Relaxed structures from a DFT study of Ru (Fm-3m); in tension along [111]

They can include metastable forms, forms that only their symmetry keeps from distorting, and reference structures, such as a clean host or a free molecule. Many lattices were held, and may come from another functional.

The crystal (Ru), relaxed in r2SCAN with its tensile strain held at 1% and its other strains free:
{"group": "R-3m", "cell": {"a": 2.671, "c": 6.621}, "sites": [["Ru", "3a", 0, 0, 0]]}

The crystal (Ru), relaxed in r2SCAN with its tensile strain held at 2.5% and its other strains free:
{"group": "R-3m", "cell": {"a": 2.665, "c": 6.719}, "sites": [["Ru", "3a", 0, 0, 0]]}

The crystal (Ru), relaxed in r2SCAN with its tensile strain held at 5% and its other strains free:
{"group": "R-3m", "cell": {"a": 2.655, "c": 6.883}, "sites": [["Ru", "3a", 0, 0, 0]]}

The crystal (Ru), relaxed in r2SCAN with its tensile strain held at 7.5% and its other strains free:
{"group": "R-3m", "cell": {"a": 2.646, "c": 7.047}, "sites": [["Ru", "3a", 0, 0, 0]]}

The crystal (Ru), relaxed in r2SCAN with its tensile strain held at 10% and its other strains free:
{"group": "R-3m", "cell": {"a": 2.638, "c": 7.211}, "sites": [["Ru", "3a", 0, 0, 0]]}

The crystal (Ru), relaxed in r2SCAN with its tensile strain held at 12.5% and its other strains free:
{"group": "R-3m", "cell": {"a": 2.63, "c": 7.375}, "sites": [["Ru", "3a", 0, 0, 0]]}

The crystal (Ru), relaxed in r2SCAN with its tensile strain held at 15% and its other strains free:
{"group": "R-3m", "cell": {"a": 2.622, "c": 7.539}, "sites": [["Ru", "3a", 0, 0, 0]]}

The crystal (Ru), relaxed in r2SCAN with its tensile strain held at 17.5% and its other strains free:
{"group": "R-3m", "cell": {"a": 2.613, "c": 7.703}, "sites": [["Ru", "3a", 0, 0, 0]]}

The crystal (Ru), relaxed in r2SCAN with its tensile strain held at 22.5% and its other strains free:
{"group": "R-3m", "cell": {"a": 2.597, "c": 8.03}, "sites": [["Ru", "3a", 0, 0, 0]]}

The crystal (Ru), relaxed in r2SCAN with its tensile strain held at 25% and its other strains free:
{"group": "R-3m", "cell": {"a": 2.589, "c": 8.194}, "sites": [["Ru", "3a", 0, 0, 0]]}

The crystal (Ru), relaxed in r2SCAN with its tensile strain held at 20% and its other strains free:
{"group": "R-3m", "cell": {"a": 2.605, "c": 7.866}, "sites": [["Ru", "3a", 0, 0, 0]]}

The crystal (Ru), relaxed in PBEsol with its tensile strain held at 1% and its other strains free:
{"group": "R-3m", "cell": {"a": 2.66, "c": 6.593}, "sites": [["Ru", "3a", 0, 0, 0]]}

The crystal (Ru), relaxed in PBEsol with its tensile strain held at 2.5% and its other strains free:
{"group": "R-3m", "cell": {"a": 2.653, "c": 6.691}, "sites": [["Ru", "3a", 0, 0, 0]]}

The crystal (Ru), relaxed in PBEsol with its tensile strain held at 5% and its other strains free:
{"group": "R-3m", "cell": {"a": 2.644, "c": 6.855}, "sites": [["Ru", "3a", 0, 0, 0]]}

The crystal (Ru), relaxed in PBEsol with its tensile strain held at 7.5% and its other strains free:
{"group": "R-3m", "cell": {"a": 2.635, "c": 7.018}, "sites": [["Ru", "3a", 0, 0, 0]]}

The crystal (Ru), relaxed in PBEsol with its tensile strain held at 10% and its other strains free:
{"group": "R-3m", "cell": {"a": 2.628, "c": 7.181}, "sites": [["Ru", "3a", 0, 0, 0]]}

The crystal (Ru), relaxed in PBEsol with its tensile strain held at 12.5% and its other strains free:
{"group": "R-3m", "cell": {"a": 2.619, "c": 7.344}, "sites": [["Ru", "3a", 0, 0, 0]]}

The crystal (Ru), relaxed in PBEsol with its tensile strain held at 15% and its other strains free:
{"group": "R-3m", "cell": {"a": 2.612, "c": 7.507}, "sites": [["Ru", "3a", 0, 0, 0]]}

The crystal (Ru), relaxed in PBEsol with its tensile strain held at 17.5% and its other strains free:
{"group": "R-3m", "cell": {"a": 2.603, "c": 7.671}, "sites": [["Ru", "3a", 0, 0, 0]]}

The crystal (Ru), relaxed in PBEsol with its tensile strain held at 22.5% and its other strains free:
{"group": "R-3m", "cell": {"a": 2.588, "c": 7.997}, "sites": [["Ru", "3a", 0, 0, 0]]}

The crystal (Ru), relaxed in PBEsol with its tensile strain held at 25% and its other strains free:
{"group": "R-3m", "cell": {"a": 2.579, "c": 8.16}, "sites": [["Ru", "3a", 0, 0, 0]]}

The crystal (Ru), relaxed in PBEsol with its tensile strain held at 20% and its other strains free:
{"group": "R-3m", "cell": {"a": 2.595, "c": 7.834}, "sites": [["Ru", "3a", 0, 0, 0]]}

The crystal (Ru), relaxed in RPBE with its tensile strain held at 1% and its other strains free:
{"group": "R-3m", "cell": {"a": 2.703, "c": 6.698}, "sites": [["Ru", "3a", 0, 0, 0]]}

The crystal (Ru), relaxed in RPBE with its tensile strain held at 2.5% and its other strains free:
{"group": "R-3m", "cell": {"a": 2.696, "c": 6.798}, "sites": [["Ru", "3a", 0, 0, 0]]}

The crystal (Ru), relaxed in RPBE with its tensile strain held at 5% and its other strains free:
{"group": "R-3m", "cell": {"a": 2.687, "c": 6.964}, "sites": [["Ru", "3a", 0, 0, 0]]}

The crystal (Ru), relaxed in RPBE with its tensile strain held at 7.5% and its other strains free:
{"group": "R-3m", "cell": {"a": 2.678, "c": 7.129}, "sites": [["Ru", "3a", 0, 0, 0]]}

The crystal (Ru), relaxed in RPBE with its tensile strain held at 10% and its other strains free:
{"group": "R-3m", "cell": {"a": 2.671, "c": 7.295}, "sites": [["Ru", "3a", 0, 0, 0]]}

The crystal (Ru), relaxed in RPBE with its tensile strain held at 12.5% and its other strains free:
{"group": "R-3m", "cell": {"a": 2.663, "c": 7.461}, "sites": [["Ru", "3a", 0, 0, 0]]}

The crystal (Ru), relaxed in RPBE with its tensile strain held at 15% and its other strains free:
{"group": "R-3m", "cell": {"a": 2.655, "c": 7.627}, "sites": [["Ru", "3a", 0, 0, 0]]}

The crystal (Ru), relaxed in RPBE with its tensile strain held at 17.5% and its other strains free:
{"group": "R-3m", "cell": {"a": 2.647, "c": 7.793}, "sites": [["Ru", "3a", 0, 0, 0]]}

The crystal (Ru), relaxed in RPBE with its tensile strain held at 22.5% and its other strains free:
{"group": "R-3m", "cell": {"a": 2.631, "c": 8.124}, "sites": [["Ru", "3a", 0, 0, 0]]}

The crystal (Ru), relaxed in RPBE with its tensile strain held at 25% and its other strains free:
{"group": "R-3m", "cell": {"a": 2.623, "c": 8.29}, "sites": [["Ru", "3a", 0, 0, 0]]}

The crystal (Ru), relaxed in RPBE with its tensile strain held at 20% and its other strains free:
{"group": "R-3m", "cell": {"a": 2.639, "c": 7.958}, "sites": [["Ru", "3a", 0, 0, 0]]}
